Relaxed structures: Pnma BaSi2O5(100) on Fm-3m BaO(100)

3 cells of BaSi2O5(100) on 7 of BaO(100), with [01-1] along [01-3]; the film is strained by +3.6% and −2.3% in the plane and −0.3% along its normal. The learned potential PET-MAD placed the film on the substrate, for up to three pairs of terminations. DFT then relaxed up to 6 Å on each side of the interface, with the rest of the substrate held and the rest of the film rigid, and the same atoms of each slab alone.

The strained slab of Pnma BaSi2O5(100) alone (18 Ba, 90 O and 36 Si atoms), relaxed in r2SCAN+rVV10:
144
Lattice="3.9007 7.8013 0 -11.702 3.9007 0 0 0 32" pbc="T T F"
Ba -8.532 5.863 6.746
Ba 0.569 5.863 6.746
Ba -2.031 9.763 6.746
O -8.596 3.332 7.089
O 0.505 3.331 7.089
O -6.117 4.918 7.057
O -2.095 7.232 7.089
O -8.717 8.818 7.057
O 0.384 8.818 7.057
O -1.017 1.329 8.022
O -3.617 5.229 8.023
O -6.218 9.131 8.022
Si -2.573 0.983 8.318
Si 0.107 2.452 8.334
Si -5.173 4.883 8.318
Si -2.494 6.352 8.334
Si -7.774 8.784 8.318
Si -5.094 10.253 8.334
O -10.229 5.559 8.831
O -1.127 5.559 8.831
O -3.728 9.459 8.831
O -5.101 3.325 8.875
O -7.7 7.226 8.875
O 1.401 7.226 8.875
O -3.058 1.855 9.625
O -5.658 5.756 9.625
O -8.258 9.657 9.625
O -9.543 3.208 9.684
O -0.442 3.208 9.684
O -3.042 7.108 9.684
Si -4.452 2.53 10.153
Si -9.686 4.764 10.157
Si -0.584 4.764 10.157
Si -7.053 6.431 10.153
Si 2.049 6.431 10.153
Si -3.185 8.665 10.157
O -8.137 5.233 10.426
O 0.965 5.232 10.426
O -1.635 9.133 10.426
O -4.212 3.334 11.488
O -10.538 4.898 11.478
O -1.437 4.898 11.478
O -6.813 7.235 11.488
O 2.289 7.235 11.488
O -4.037 8.798 11.478
Ba -1.394 2.011 12.047
Ba -3.994 5.912 12.047
Ba -6.595 9.812 12.047
Ba -6.126 2.245 13.205
Ba -8.727 6.146 13.205
Ba 0.375 6.146 13.205
O -8.701 3.235 13.762
O 0.401 3.235 13.762
O -5.963 4.845 13.78
O -2.2 7.136 13.762
O -8.564 8.745 13.78
O 0.538 8.745 13.78
O -1.998 2.945 14.787
O -4.598 6.846 14.787
O -7.199 10.747 14.787
Si -3.101 1.779 15.095
Si -9.542 3.354 15.092
Si -0.44 3.354 15.092
Si -5.701 5.68 15.095
Si -3.041 7.255 15.092
Si -8.302 9.58 15.095
O -4.486 2.502 15.593
O -9.638 4.91 15.586
O -0.536 4.91 15.586
O -7.087 6.403 15.593
O 2.015 6.403 15.593
O -3.137 8.811 15.586
O -2.489 1.01 16.404
O 0.066 2.5 16.394
O -5.09 4.911 16.404
O -2.534 6.401 16.394
O -7.69 8.812 16.404
O -5.135 10.301 16.394
Si -4.99 3.354 16.897
Si -10.251 5.678 16.895
Si -1.149 5.678 16.895
Si -7.59 7.255 16.897
Si 1.511 7.255 16.897
Si -3.749 9.578 16.895
O -6.545 2.941 17.204
O -9.146 6.841 17.204
O -0.044 6.841 17.204
O -4.148 3.238 18.226
O -10.514 4.844 18.209
O -1.413 4.844 18.209
O -6.748 7.138 18.226
O 2.353 7.138 18.226
O -4.013 8.744 18.209
Ba -1.572 2.243 18.783
Ba -4.172 6.144 18.783
Ba -6.773 10.045 18.783
Ba -5.944 2.011 19.946
Ba -8.545 5.912 19.946
Ba 0.557 5.912 19.946
O -8.704 3.31 20.519
O 0.397 3.31 20.519
O -5.968 4.925 20.504
O -2.203 7.211 20.519
O -8.569 8.826 20.504
O 0.533 8.826 20.504
O -0.975 1.332 21.548
O -3.576 5.233 21.548
O -6.176 9.133 21.548
Si -2.527 0.88 21.829
Si 0.134 2.5 21.842
Si -5.128 4.78 21.829
Si -2.467 6.401 21.842
Si -7.728 8.681 21.829
Si -5.067 10.302 21.842
O -5.004 3.226 22.318
O -7.605 7.127 22.318
O 1.497 7.127 22.318
O -10.187 5.697 22.362
O -1.086 5.697 22.362
O -3.686 9.598 22.362
O -3.062 1.69 23.148
O -9.592 3.292 23.133
O -0.49 3.292 23.133
O -5.663 5.59 23.148
O -3.091 7.192 23.133
O -8.263 9.491 23.148
Si -4.434 2.465 23.66
Si -9.693 4.851 23.682
Si -0.591 4.851 23.682
Si -7.034 6.365 23.66
Si 2.067 6.366 23.66
Si -3.192 8.752 23.682
O -8.143 5.229 23.962
O 0.958 5.229 23.962
O -1.642 9.13 23.962
O -4.043 3.335 24.911
O -10.637 4.878 24.941
O -1.535 4.878 24.941
O -6.643 7.236 24.911
O 2.458 7.236 24.911
O -4.136 8.779 24.941
Ba -1.358 1.951 25.262
Ba -3.958 5.851 25.262
Ba -6.559 9.752 25.262
